Relaxed surfaces of Sb (Im-3m)

Miller indices refer to the conventional cell with roughly a = 3.7 Å. A slab's termination, or an adsorbate's site, needn't be the most stable one. Unless it was free, the lattice is the bulk crystal's, which may come from another functional.

A (211) slab (Sb10), relaxed in r2SCAN+rVV10 with the first 4 atoms held:
10
Lattice="3.2534 0 0 0 5.3127 0 0 0 28.0828" pbc="T T F"
Sb 0 2.656 11.741
Sb 1.084 0 13.275
Sb 2.169 2.656 14.808
Sb 0 0 16.342
Sb 0.106 0 6.855
Sb 0.381 2.656 8.194
Sb 0.098 0 9.839
Sb 3.156 2.656 18.244
Sb 2.872 0 19.888
Sb 3.148 2.656 21.228

A (310) slab (Sb13), relaxed in r2SCAN+rVV10 with the first 5 atoms held:
13
Lattice="3.7566 0 0 -1.8783 5.9398 0 0 0 28.5355" pbc="T T F"
Sb 0 2.376 11.892
Sb 1.878 0 13.08
Sb 1.878 3.564 14.268
Sb 0 1.188 15.456
Sb 0 4.752 16.644
Sb 0 0.669 6.993
Sb 0 4.773 8.374
Sb 1.878 1.633 9.061
Sb 1.878 4.593 11.053
Sb 1.878 2.534 17.482
Sb 1.878 5.494 19.475
Sb 0 2.355 20.161
Sb 1.878 0.519 21.543

A (321) slab (Sb16), relaxed in r2SCAN+rVV10 with the first 6 atoms held:
16
Lattice="3.2534 0 0 -1.0845 8.1153 0 0 0 29.3401" pbc="T T F"
Sb 0 1.739 12.16
Sb 0 6.956 13.164
Sb 1.084 4.058 14.168
Sb 2.169 1.159 15.172
Sb 2.169 6.376 16.176
Sb 0 3.478 17.18
Sb -1.04 7.931 7.001
Sb -0.557 4.944 7.507
Sb 0.112 2.288 8.6
Sb 1.965 7.702 9.911
Sb -0.637 4.821 10.41
Sb 0.637 0.396 18.93
Sb 0.204 5.631 19.429
Sb -0.112 2.929 20.74
Sb 0.557 0.273 21.833
Sb -0.045 5.401 22.339

A (100) slab (Sb16), relaxed in r2SCAN+rVV10 with the first 6 atoms held:
16
Lattice="5.3127 0 0 0 5.3127 0 0 0 29.3066" pbc="T T F"
Sb 2.656 0 12.775
Sb 0 2.656 12.775
Sb 0 0 14.653
Sb 2.656 2.656 14.653
Sb 2.656 0 16.532
Sb 0 2.656 16.532
Sb 0 0 7.151
Sb 2.656 0 8.568
Sb 0 2.656 8.568
Sb 2.656 2.656 9.954
Sb 0 0 11.188
Sb 2.656 2.656 18.118
Sb 0 0 19.353
Sb 2.656 0 20.739
Sb 0 2.656 20.739
Sb 2.656 2.656 22.156

A (411) slab (Sb18), relaxed in r2SCAN+rVV10 with the first 8 atoms held:
18
Lattice="5.3127 0 0 -2.6564 5.635 0 0 0 29.3327" pbc="T T F"
Sb 2.656 1.252 11.567
Sb 0 3.757 12.453
Sb 0 0.626 13.338
Sb 2.656 3.131 14.224
Sb 2.656 0 15.109
Sb 0 2.504 15.995
Sb 2.656 5.009 16.88
Sb 2.656 1.878 17.765
Sb 0 0.535 7.24
Sb 2.656 3.328 7.571
Sb 2.656 0.377 8.64
Sb 0 3.124 8.997
Sb 2.656 4.052 10.72
Sb 0 4.714 18.612
Sb 0 0.007 20.336
Sb 2.656 2.754 20.692
Sb 0 5.438 21.761
Sb 0 2.595 22.093
